Relaxed crystal structures

K3YF6 (Fm-3m), relaxed in r2SCAN+rVV10:
{"group": "Fm-3m", "cell": {"a": 9.21}, "sites": [["Y", "4a", 0, 0, 0], ["K", "4b", 0.5, 0.5, 0.5], ["K", "8c", 0.25, 0.25, 0.25], ["F", "24e", 0.2331, 0, 0]]}

K3BeF5 (Fm-3m), relaxed in r2SCAN+rVV10:
{"group": "Fm-3m", "cell": {"a": 10.652}, "sites": [["K", "24e", 0.2416, 0, 0], ["Be", "8c", 0.25, 0.25, 0.25], ["F", "32f", 0.166, 0.166, 0.166], ["F", "4a", 0, 0, 0], ["F", "4b", 0.5, 0.5, 0.5]]}

K3BF6 (Fm-3m), relaxed in r2SCAN+rVV10:
{"group": "Fm-3m", "cell": {"a": 8.136}, "sites": [["B", "4a", 0, 0, 0], ["K", "4b", 0.5, 0.5, 0.5], ["K", "8c", 0.25, 0.25, 0.25], ["F", "24e", 0.1995, 0, 0]]}

K3ScF6 (Fm-3m), relaxed in r2SCAN+rVV10:
{"group": "Fm-3m", "cell": {"a": 8.894}, "sites": [["Sc", "4a", 0, 0, 0], ["K", "4b", 0.5, 0.5, 0.5], ["K", "8c", 0.25, 0.25, 0.25], ["F", "24e", 0.2249, 0, 0]]}
